Relaxed structures from a DFT study of these cases:
- N on O's site near the interface of amorphous HfO2 on amorphous InGaZn4O7
- N on O's site with added H near the interface of amorphous HfO2 on amorphous InGaZn4O7

They can include metastable forms and reference structures, such as a clean host or a free molecule. Learned potentials proposed many of the starting structures, and made any amorphous part.

A periodic cell (Ga11HHf40In11NO156Zn44, charge +4, net moment 2 μB), relaxed in r2SCAN:
264
Lattice="11 0 0 0 11 0 0 0 26.5684" pbc="T T T"
O 4.337 8.539 0.204
O 10.929 7.105 0.619
In 1.58 2.467 0.767
O 2.818 6.434 0.845
O 6.769 8.877 0.929
O 9.691 9.512 0.872
Zn 0.182 10.753 0.972
Zn 7.384 7.035 1.092
Zn 5.899 1.715 1.342
O 1.14 4.379 1.394
O 6.246 5.493 1.366
Zn 2.798 8.378 1.457
In 7.937 10.463 1.579
O 5.154 10.893 1.591
O 1.791 9.938 1.742
O 10.924 1.508 1.941
Zn 4.544 6.027 1.983
Zn 10.191 8.072 2.141
Zn 3.334 0.017 2.228
O 7.799 1.309 2.464
O 2.659 1.888 2.491
O 5.484 3.17 2.546
O 8.943 3.945 2.535
Zn 5.513 9.062 2.501
Zn 1.855 5.602 2.592
Ga 9.36 2.189 2.718
Zn 6.998 4.271 2.701
O 8.608 7.076 2.799
O 4.224 7.721 2.936
Zn 1.039 1.628 3.597
O 3.501 5.268 3.613
O 7.078 9.771 3.586
In 3.87 3.102 3.772
In 9.355 5.423 3.899
O 0.442 6.193 3.874
O 10.311 9.004 3.993
O 4.045 10.631 4.095
Zn 8.178 8.386 4.264
Zn 5.922 0.167 4.356
O 10.113 1.755 4.449
O 7.386 4.919 4.646
Ga 3.709 6.962 4.658
O 2.261 8.309 4.677
Ga 0.504 7.832 4.795
Zn 10.286 10.811 4.816
O 5.295 2.054 4.997
O 1.987 3.04 5.005
O 1.319 0.202 5.131
Ga 2.804 9.998 5.21
Zn 6.589 3.386 5.447
Zn 1.262 4.864 5.373
O 10.292 4.567 5.749
O 5.193 7.374 5.684
O 8.435 7.348 5.912
Zn 9.699 2.7 6.135
O 2.6 6.06 6.117
Zn 6.652 6.15 6.09
Ga 1.635 1.702 6.25
O 9.076 10.545 6.285
O 6.101 10.777 6.377
O 0.132 7.61 6.605
Zn 4.939 1.365 6.738
O 7.855 2.395 6.782
O 5.502 4.53 6.826
Zn 5.418 8.939 6.803
Zn 9.462 8.819 6.943
Ga 7.706 0.492 7.031
O 3.32 9.43 6.963
In 9.615 6.007 7.121
O 3.083 1.152 7.199
O 0.257 2.147 7.385
Zn 3.851 5.302 7.438
Zn 2.072 7.583 7.409
O 0.454 10.147 7.745
O 7.744 5.518 7.99
In 6.67 3.688 8.43
Ga 2.938 10.659 8.371
O 5.274 2.108 8.499
O 6.272 8.344 8.455
N 1.15 9.452 8.515
O 10.812 5.599 8.736
O 3.422 6.96 8.727
O 7.556 0.335 8.834
Zn 0.784 3.953 8.753
O 2.692 4.199 8.772
O 9.27 8.56 8.895
Ga 0.243 1.255 9.142
Zn 3.393 2.45 9.178
H 9.146 7.656 9.216
O 2.028 0.886 9.547
In 6.785 6.549 9.599
Zn 4.561 8.343 9.7
O 4.226 10.314 9.671
Zn 5.719 0.793 9.835
O 10.761 2.828 9.906
O 5.393 4.994 9.988
In 7.508 9.53 9.972
O 10.072 0.194 10.052
Zn 8.38 1.452 10.441
O 7.428 3.222 10.425
In 3.341 5.607 10.396
Ga 10.441 6.03 10.481
In 10.861 9.338 10.536
O 8.572 6.296 10.787
O 0.564 7.42 10.834
O 4.127 2.133 10.992
O 6.265 8.097 10.971
O 6.925 0.202 11.248
Zn 5.62 3.465 11.394
O 3.78 7.426 11.511
In 3.343 0.078 11.574
Zn 8.512 4.411 11.614
O 8.963 9.123 11.552
Zn 10.817 2.727 11.828
O 10.529 4.712 11.759
O 1.545 9.968 11.84
O 2.485 4.729 12.069
Zn 2.043 8.072 12.052
O 9.123 1.721 12.353
Zn 2.794 2.753 12.426
Zn 8.314 7.519 12.533
Zn 9.202 10.807 12.458
Ga 5.184 8.075 12.64
O 4.758 9.881 12.621
O 1.061 1.904 12.99
Zn 6.365 10.937 13.1
O 5.137 4.076 13.18
Zn 0.463 5.585 13.229
O 3.734 1.063 13.438
O 6.584 7.082 13.401
O 8.197 4.212 13.511
O 1.453 7.209 13.643
Zn 3.456 5.051 13.782
O 9.599 6.731 13.826
Zn 1.009 10.984 13.752
O 6.568 1.748 13.895
Zn 6.489 5.161 13.948
O 10.218 10.048 13.916
Ga 8.3 2.404 13.954
O 7.24 9.65 14.286
O 2.919 3.244 14.434
Zn 10.759 8.202 14.351
O 4.532 8.184 14.585
Zn 4.049 10.348 14.607
Hf 4.801 2.309 14.749
O 10.89 4.317 14.66
O 2.176 9.777 14.824
Hf 1.098 2.742 15.045
O 9.358 1.577 15.218
Hf 9.235 5.336 15.348
Hf 2.584 7.763 15.359
O 3.034 5.8 15.502
Hf 6.541 7.889 15.541
Hf 8.789 10.328 15.485
O 0.996 0.897 15.644
O 7.235 5.934 15.61
O 4.745 0.707 16.01
O 5.039 3.836 16.074
O 0.655 7.85 16.09
O 8.497 8.344 16.131
O 8.163 3.782 16.169
O 7.56 0.475 16.598
O 10.331 9.955 16.692
O 1.801 3.362 16.843
Hf 1.375 10.295 16.908
O 5.352 6.604 17.006
O 5.868 9.137 16.993
O 9.767 6.011 17.13
O 2.959 8.804 17.088
Hf 8.735 2.128 17.232
Hf 3.323 4.717 17.232
Hf 6.564 4.739 17.381
Hf 10.211 7.974 17.54
Hf 5.822 0.095 17.684
O 1.945 0.722 18.126
O 10.203 3.513 18.077
Hf 4.465 7.943 18.19
O 10.109 1.011 18.317
O 7.214 2.882 18.314
O 2.959 6.317 18.448
Hf 0.866 2.312 18.531
O 4.858 4.316 18.532
O 0.584 9.223 18.617
O 7.641 5.844 18.742
O 8.824 8.646 18.959
O 4.687 9.904 18.969
O 7.404 0.259 19.062
O 5.078 1.514 19.228
O 2.267 3.852 19.225
Hf 9.524 5.127 19.198
O 0.161 6.695 19.254
Hf 9.256 10.624 19.598
O 5.563 7.421 19.87
Hf 4.144 3.256 20.11
Hf 1.742 5.654 20.183
Hf 7.138 1.996 20.322
Hf 7.617 7.677 20.291
O 8.588 3.624 20.402
O 0.548 2.003 20.51
Hf 1.072 8.843 20.477
O 2.371 10.357 20.633
Hf 4.332 10.99 20.58
O 10.866 4.663 20.799
O 8.899 1.119 20.889
O 2.604 7.516 20.877
O 8.888 6.372 20.97
O 10.79 10.335 21.035
O 5.857 3.432 21.126
O 3.294 1.705 21.151
O 3.465 4.905 21.31
O 8.267 9.509 21.308
O 6.111 0.53 21.485
Hf 9.939 2.738 21.577
Hf 4.649 7.343 21.733
Hf 1.546 0.801 21.858
O 4.686 9.415 21.885
O 10.899 7.889 22.066
O 6.676 7.933 22.189
O 1.323 5.796 22.434
Hf 10.111 5.873 22.51
O 7.788 2.506 22.735
O 5.683 5.865 22.742
Hf 6.564 9.99 22.701
O 1.565 3.01 22.861
Hf 9.867 9.838 22.868
O 10.782 1.054 23.008
Hf 6.452 4.032 23.002
O 1.473 9.639 22.963
O 10.197 3.884 23.246
Hf 2.778 4.449 23.206
Hf 1.535 7.631 23.426
O 8.204 5.441 23.483
O 3.576 7.341 23.467
O 4.54 3.397 23.625
O 8.236 10.822 23.612
O 2.531 0.813 23.694
O 8.824 8.199 23.794
Hf 7.05 7.044 24.129
O 5.667 0.553 24.289
Hf 0.34 2.433 24.515
O 10.946 6.687 24.538
O 6.039 8.87 24.541
Hf 7.683 1.462 24.646
Hf 4.038 1.781 24.836
O 10.717 9.688 24.785
Zn 8.982 4.134 24.933
O 2.439 5.61 24.914
Hf 1.804 10.372 24.918
O 7.061 3.518 25.019
O 9.441 2.029 25.215
O 2.075 8.373 25.297
O 2.275 2.914 25.404
O 5.547 6.099 25.359
Hf 3.836 7.093 25.515
Hf 9.827 8.076 25.635
O 10.816 4.11 25.717
O 3.594 10.959 25.847
O 8.194 6.935 25.918
O 0.843 0.847 26.012
Hf 5.491 10.12 26.086
Zn 5.807 4.343 26.308
Hf 0.94 5.603 26.31
O 7.138 0.438 26.411
O 4.906 2.601 26.442

A periodic cell (Ga11HHf40In11NO156Zn44, charge +4, net moment 2 μB), relaxed in r2SCAN:
264
Lattice="11 0 0 0 11 0 0 0 26.5684" pbc="T T T"
O 4.337 8.557 0.2
O 10.924 7.123 0.612
In 1.577 2.483 0.769
O 2.81 6.456 0.832
O 6.77 8.915 0.923
O 9.688 9.534 0.868
Zn 0.173 10.779 0.994
Zn 7.379 7.062 1.108
Zn 5.899 1.738 1.335
O 1.157 4.398 1.386
O 6.233 5.509 1.352
Zn 2.795 8.393 1.455
In 7.944 10.502 1.58
O 5.156 10.919 1.591
O 1.794 9.958 1.732
O 10.917 1.546 1.96
Zn 4.522 6.033 1.96
Zn 10.154 8.068 2.131
Zn 3.332 0.04 2.212
O 7.826 1.361 2.449
O 2.655 1.907 2.495
O 5.483 3.178 2.546
Zn 5.521 9.077 2.498
O 8.968 4.03 2.644
Zn 1.79 5.615 2.629
Zn 7.006 4.283 2.678
Ga 9.367 2.267 2.75
O 8.562 7.131 2.792
O 4.229 7.734 2.928
Zn 1.034 1.685 3.608
O 3.479 5.287 3.587
O 7.081 9.816 3.584
In 3.861 3.135 3.76
O 0.402 6.212 3.911
O 10.318 9.042 3.961
In 9.227 5.543 4.069
O 4.04 10.614 4.071
Zn 5.898 0.192 4.33
Zn 8.202 8.465 4.302
O 10.115 1.797 4.484
O 7.252 4.875 4.621
Ga 3.712 6.957 4.633
O 2.259 8.305 4.696
Ga 0.48 7.864 4.788
Zn 10.288 10.846 4.77
O 5.247 2.041 4.995
O 1.969 3.075 5.012
O 1.323 0.222 5.134
Ga 2.795 10.008 5.186
Zn 1.186 4.894 5.413
Zn 6.557 3.345 5.458
O 8.48 7.141 5.708
O 5.175 7.351 5.695
O 10.255 4.655 5.88
O 2.608 6.043 6.111
Zn 6.635 6.11 6.072
Ga 1.639 1.724 6.248
Zn 9.694 2.785 6.16
O 9.063 10.496 6.219
O 6.091 10.771 6.356
O 0.175 7.711 6.619
Zn 4.946 1.367 6.748
O 7.848 2.369 6.778
Zn 5.442 8.931 6.769
O 5.481 4.493 6.869
O 3.32 9.437 6.949
Ga 7.712 0.467 6.985
O 3.087 1.172 7.204
In 9.603 6.216 7.248
Zn 9.707 9.044 7.202
Zn 2.168 7.631 7.295
O 0.281 2.174 7.409
Zn 3.82 5.264 7.441
O 0.524 10.212 7.769
O 7.755 5.478 8.003
In 6.677 3.656 8.443
O 6.257 8.293 8.421
Ga 2.981 10.675 8.361
O 5.305 2.039 8.54
N 1.194 9.483 8.541
Zn 0.798 3.939 8.716
O 7.593 0.234 8.781
O 2.715 4.185 8.799
O 10.857 5.598 8.758
O 3.322 6.976 8.792
O 9.363 8.363 8.933
Ga 0.281 1.265 9.16
Zn 3.436 2.44 9.192
O 2.066 0.875 9.567
In 6.835 6.527 9.582
Zn 4.591 8.318 9.687
O 4.248 10.295 9.661
Zn 5.815 0.626 9.76
H 1.157 7.172 9.849
O 10.812 2.832 9.931
In 7.66 9.389 9.878
O 10.073 0.2 10.013
O 5.425 4.965 10.004
Zn 8.403 1.384 10.43
O 7.437 3.142 10.43
In 3.403 5.554 10.432
Ga 10.273 5.947 10.44
In 10.806 9.302 10.456
O 0.669 7.295 10.686
O 8.49 6.181 10.894
O 6.302 8.077 10.949
O 4.083 2.165 11.032
O 7.018 0.076 11.212
Zn 5.638 3.399 11.395
In 3.321 0.101 11.546
O 3.802 7.39 11.526
O 9.041 9.032 11.578
Zn 8.478 4.314 11.668
O 1.51 9.928 11.743
Zn 10.797 2.706 11.845
O 10.514 4.705 11.768
O 2.454 4.754 12.116
Zn 2.153 8.162 12.127
O 9.123 1.674 12.368
Zn 2.771 2.758 12.436
Zn 9.131 10.738 12.474
Zn 8.289 7.471 12.563
Ga 5.213 8.074 12.615
O 4.739 9.867 12.559
O 1.056 1.887 12.998
Zn 6.35 10.906 13.049
O 5.15 4.058 13.168
Zn 0.588 5.513 13.181
O 3.727 1.026 13.445
O 6.557 7.059 13.42
O 8.196 4.163 13.557
O 1.425 7.227 13.596
Zn 3.509 5.033 13.802
O 9.577 6.719 13.847
Zn 0.964 10.995 13.773
O 6.557 1.71 13.86
O 10.206 10.041 13.929
Ga 8.295 2.35 13.966
Zn 6.489 5.129 13.981
O 7.258 9.642 14.249
Zn 10.739 8.184 14.342
O 2.929 3.225 14.431
O 10.926 4.32 14.642
O 4.523 8.219 14.578
Zn 4.038 10.328 14.595
Hf 4.802 2.281 14.746
O 2.148 9.763 14.78
Hf 1.11 2.739 15.058
O 9.362 1.565 15.239
Hf 9.255 5.314 15.339
Hf 2.566 7.766 15.35
O 3.03 5.805 15.485
Hf 6.532 7.875 15.545
Hf 8.781 10.312 15.497
O 7.248 5.927 15.617
O 0.998 0.895 15.657
O 4.733 0.699 16.015
O 5.05 3.833 16.051
O 0.649 7.826 16.078
O 8.475 8.349 16.148
O 8.17 3.775 16.19
O 7.544 0.474 16.588
O 10.336 9.942 16.693
O 1.812 3.365 16.844
Hf 1.375 10.295 16.918
O 5.343 6.605 16.991
O 5.863 9.136 16.993
O 9.767 6.006 17.122
O 2.961 8.816 17.062
Hf 8.729 2.118 17.247
Hf 3.327 4.728 17.229
Hf 6.573 4.734 17.379
Hf 10.214 7.964 17.544
Hf 5.813 0.096 17.686
O 1.944 0.722 18.133
O 10.205 3.508 18.079
Hf 4.462 7.947 18.183
O 10.113 1.004 18.319
O 7.208 2.885 18.323
O 2.956 6.328 18.432
Hf 0.865 2.315 18.538
O 4.856 4.315 18.52
O 0.605 9.208 18.612
O 7.639 5.847 18.737
O 8.832 8.648 18.963
O 4.673 9.908 18.966
O 7.403 0.273 19.055
O 5.07 1.519 19.226
O 2.264 3.863 19.222
Hf 9.522 5.128 19.196
O 0.15 6.688 19.241
Hf 9.247 10.629 19.607
O 5.561 7.43 19.861
Hf 4.139 3.264 20.109
Hf 1.733 5.66 20.185
Hf 7.134 2.007 20.329
Hf 7.615 7.685 20.292
O 8.586 3.633 20.4
O 0.546 2.014 20.512
Hf 1.076 8.858 20.483
Hf 4.328 0.001 20.578
O 2.368 10.372 20.638
O 10.864 4.671 20.799
O 8.895 1.13 20.889
O 2.603 7.524 20.862
O 8.885 6.379 20.967
O 10.787 10.347 21.032
O 5.852 3.447 21.121
O 3.292 1.717 21.153
O 3.458 4.913 21.305
O 8.261 9.52 21.304
O 6.106 0.541 21.482
Hf 9.935 2.75 21.581
Hf 4.644 7.356 21.729
Hf 1.543 0.815 21.866
O 4.683 9.428 21.881
O 10.898 7.901 22.062
O 6.672 7.945 22.185
O 1.32 5.811 22.428
Hf 10.105 5.888 22.513
O 7.781 2.522 22.726
O 5.677 5.877 22.731
Hf 6.56 10.002 22.702
O 1.559 3.022 22.86
Hf 9.865 9.852 22.871
O 10.776 1.071 23.007
Hf 6.446 4.048 23.001
O 1.464 9.654 22.966
O 10.192 3.901 23.246
Hf 2.773 4.462 23.206
Hf 1.528 7.643 23.431
O 8.199 5.458 23.484
O 3.571 7.361 23.461
O 4.534 3.411 23.62
O 8.233 10.838 23.607
O 2.521 0.827 23.7
O 8.821 8.215 23.789
Hf 7.046 7.061 24.131
O 5.663 0.569 24.286
Hf 0.336 2.449 24.519
O 10.938 6.704 24.535
O 6.038 8.888 24.538
Hf 7.678 1.478 24.643
Hf 4.034 1.795 24.837
O 10.711 9.705 24.785
Zn 8.979 4.15 24.935
O 2.43 5.631 24.904
Hf 1.796 10.388 24.928
O 7.057 3.533 25.014
O 9.436 2.047 25.21
O 5.539 6.114 25.344
O 2.07 8.389 25.298
O 2.271 2.931 25.402
Hf 3.831 7.112 25.513
Hf 9.819 8.095 25.638
O 10.814 4.125 25.718
O 8.18 6.964 25.921
O 3.59 10.977 25.851
O 0.834 0.864 26.021
Hf 5.493 10.137 26.089
Zn 5.804 4.363 26.303
Hf 0.941 5.622 26.313
O 7.134 0.467 26.409
O 4.901 2.622 26.435

A periodic cell (Ga11HHf40In11NO156Zn44, charge +3, net moment 1 μB), relaxed in r2SCAN:
264
Lattice="11 0 0 0 11 0 0 0 26.5684" pbc="T T T"
O 4.353 8.56 0.218
O 10.932 7.118 0.603
In 1.466 2.482 0.826
O 2.827 6.447 0.844
O 9.686 9.514 0.844
O 6.779 8.908 0.919
Zn 0.173 10.745 1.01
Zn 7.381 7.051 1.104
O 6.226 5.498 1.335
Zn 5.889 1.753 1.407
O 1.114 4.419 1.436
Zn 2.823 8.374 1.493
In 7.949 10.496 1.576
O 5.156 10.929 1.572
O 1.819 9.952 1.69
O 10.866 1.514 1.99
Zn 4.509 5.984 1.98
Zn 10.132 8.038 2.125
Zn 3.329 0.052 2.214
O 7.791 1.382 2.401
O 2.604 1.901 2.531
Zn 5.524 9.065 2.477
O 5.412 3.214 2.572
O 8.937 4.042 2.668
Zn 6.97 4.291 2.689
Zn 1.749 5.613 2.693
Ga 9.326 2.279 2.775
O 8.535 7.133 2.787
O 4.255 7.709 2.931
O 3.447 5.288 3.621
O 7.073 9.83 3.575
Zn 0.998 1.675 3.65
In 3.806 3.122 3.807
O 0.356 6.216 3.949
O 10.306 9.047 3.934
In 9.168 5.558 4.117
O 4.002 10.573 4.06
Zn 8.196 8.492 4.327
Zn 5.847 0.132 4.371
O 10.076 1.813 4.5
O 7.19 4.839 4.626
Ga 3.694 6.96 4.643
O 2.238 8.282 4.632
Ga 0.454 7.879 4.803
Zn 10.252 10.848 4.759
O 5.188 1.983 5.006
O 1.289 0.204 5.126
O 1.947 3.07 5.083
Ga 2.765 9.975 5.197
Zn 6.519 3.282 5.431
Zn 1.093 4.895 5.468
O 8.447 7.098 5.647
O 5.151 7.325 5.712
O 10.182 4.707 5.931
Zn 6.593 6.075 6.082
Zn 9.654 2.829 6.184
O 2.552 6.034 6.156
O 8.986 10.465 6.151
Ga 1.581 1.674 6.293
O 6.043 10.742 6.387
O 0.183 7.813 6.639
Zn 4.868 1.316 6.772
O 7.805 2.36 6.766
O 5.412 4.397 6.817
Zn 5.353 8.902 6.82
O 3.289 9.386 6.931
Ga 7.677 0.455 6.962
O 3.018 1.1 7.253
Zn 3.675 4.942 7.265
In 9.525 6.388 7.31
Zn 9.887 9.274 7.306
O 0.231 2.227 7.405
Zn 2.12 7.626 7.363
O 0.395 10.512 7.901
O 7.641 5.527 7.952
In 6.628 3.665 8.426
Ga 2.849 10.595 8.418
O 5.269 2.036 8.541
O 6.129 8.294 8.494
Zn 0.67 3.872 8.647
O 10.787 5.566 8.722
N 1.164 9.666 8.685
O 7.646 0.228 8.765
O 2.634 4.167 8.773
O 9.291 8.29 8.834
O 2.979 7.188 9.052
Ga 0.231 1.172 9.188
Zn 3.384 2.42 9.227
In 6.794 6.536 9.607
Zn 5.799 0.602 9.718
O 2.039 0.973 9.677
O 4.211 10.323 9.673
Zn 4.514 8.345 9.777
O 10.65 2.767 9.878
H 1.343 7.175 9.949
In 7.668 9.386 9.891
O 5.357 4.988 9.963
O 10.066 0.163 10.249
Zn 8.364 1.435 10.409
O 7.399 3.19 10.414
In 3.34 5.569 10.394
Ga 10.299 5.93 10.423
In 10.856 9.202 10.389
O 0.71 7.232 10.718
O 8.499 6.161 10.868
O 6.347 8.081 11.006
O 4.089 2.205 11.059
O 7.001 0.091 11.169
Zn 5.618 3.44 11.381
In 3.317 0.127 11.547
O 9.079 8.989 11.539
O 3.843 7.347 11.606
Zn 8.488 4.314 11.672
Zn 10.808 2.702 11.792
O 10.53 4.692 11.757
O 1.541 9.927 11.811
O 2.441 4.768 12.107
Zn 2.194 8.164 12.157
O 9.104 1.742 12.341
Zn 9.382 10.807 12.276
Zn 2.76 2.781 12.423
Zn 8.293 7.468 12.54
O 4.746 9.875 12.575
Ga 5.238 8.082 12.651
O 1.049 1.914 12.987
Zn 6.402 10.89 13.005
O 5.165 4.073 13.171
Zn 0.592 5.527 13.167
O 6.571 7.047 13.45
O 3.702 1.025 13.464
O 8.211 4.185 13.573
O 1.437 7.235 13.626
Zn 1.019 10.983 13.742
O 6.564 1.7 13.845
Zn 3.524 5.06 13.771
Ga 8.296 2.364 13.94
O 9.585 6.729 13.854
O 10.218 10.067 13.858
Zn 6.503 5.125 14.006
Zn 10.754 8.21 14.306
O 7.2 9.613 14.262
O 2.944 3.248 14.423
O 4.519 8.22 14.608
Zn 4.066 10.323 14.589
Hf 4.811 2.272 14.723
O 10.943 4.345 14.657
O 2.17 9.77 14.831
Hf 1.126 2.756 15.037
O 9.356 1.566 15.212
Hf 9.281 5.335 15.362
Hf 2.56 7.768 15.388
Hf 8.763 10.349 15.392
O 3.054 5.81 15.473
Hf 6.53 7.871 15.543
O 1.007 0.911 15.627
O 7.274 5.929 15.646
O 4.755 0.705 16.015
O 5.081 3.825 16.039
O 0.634 7.851 16.084
O 8.48 8.367 16.122
O 8.212 3.785 16.212
O 7.549 0.477 16.55
O 10.314 9.979 16.579
O 1.828 3.371 16.838
Hf 1.35 10.329 16.9
O 5.347 6.588 17
O 5.856 9.127 16.985
O 2.912 8.804 17.134
Hf 8.745 2.098 17.234
Hf 3.369 4.705 17.193
O 9.802 6.038 17.166
Hf 6.594 4.717 17.385
Hf 10.14 8.041 17.476
Hf 5.843 0.088 17.674
O 1.968 0.746 18.104
O 10.231 3.517 18.083
Hf 4.465 7.936 18.189
O 10.152 1.014 18.291
O 7.226 2.864 18.317
O 2.975 6.289 18.395
Hf 0.894 2.332 18.538
O 4.876 4.277 18.517
O 0.396 9.377 18.613
O 7.649 5.818 18.753
O 8.773 8.652 18.928
O 7.466 0.272 19.017
O 4.721 9.887 18.96
O 5.085 1.495 19.221
O 2.299 3.833 19.239
Hf 9.531 5.12 19.206
O 0.273 6.851 19.345
Hf 9.328 10.607 19.569
O 5.588 7.419 19.853
Hf 4.164 3.228 20.106
Hf 1.802 5.67 20.159
Hf 7.17 1.973 20.319
Hf 7.631 7.687 20.3
O 8.618 3.622 20.384
Hf 1.038 8.76 20.391
O 0.599 1.996 20.524
O 2.368 10.305 20.549
Hf 4.329 10.957 20.561
O 10.911 4.677 20.759
O 2.676 7.551 20.763
O 8.946 1.103 20.857
O 8.939 6.391 20.95
O 10.839 10.318 21.047
O 5.876 3.406 21.119
O 3.305 1.662 21.174
O 3.552 4.989 21.242
O 8.306 9.499 21.292
O 6.131 0.501 21.446
Hf 9.971 2.722 21.574
Hf 4.658 7.342 21.704
Hf 1.56 0.706 21.827
O 4.667 9.416 21.9
O 10.915 7.951 22.085
O 6.676 7.956 22.182
O 1.365 5.886 22.385
Hf 10.172 5.874 22.488
O 7.829 2.499 22.689
O 5.717 5.859 22.707
Hf 6.538 10.012 22.727
Hf 9.836 9.839 22.836
O 10.816 1.109 22.95
O 1.702 3.214 22.96
Hf 6.513 4.033 22.982
O 1.637 9.687 22.976
O 10.262 3.904 23.209
Hf 2.928 4.633 23.185
O 3.553 7.23 23.428
Hf 1.53 7.698 23.443
O 8.245 5.452 23.456
O 4.598 3.435 23.643
O 8.238 10.834 23.59
O 2.375 0.953 23.761
O 8.812 8.218 23.792
Hf 7.066 7.04 24.114
O 5.682 0.544 24.252
Hf 0.492 2.43 24.476
O 10.963 6.687 24.529
O 6.008 8.849 24.538
Hf 7.724 1.473 24.656
O 10.77 9.638 24.713
Hf 4.04 1.837 24.853
Zn 9.076 4.099 24.891
O 7.136 3.536 24.986
O 2.48 5.597 24.966
Hf 1.823 10.4 24.956
O 9.509 2.037 25.121
O 5.555 6.099 25.323
O 2.125 8.383 25.295
Hf 3.855 7.113 25.528
O 2.351 2.869 25.567
Hf 9.828 8.078 25.627
O 10.909 4.071 25.71
O 3.625 10.974 25.798
O 8.188 6.95 25.912
O 0.814 0.83 26.041
Hf 5.517 10.136 26.076
Zn 5.868 4.358 26.273
Hf 0.973 5.611 26.333
O 7.2 0.399 26.36
O 5.044 2.578 26.402
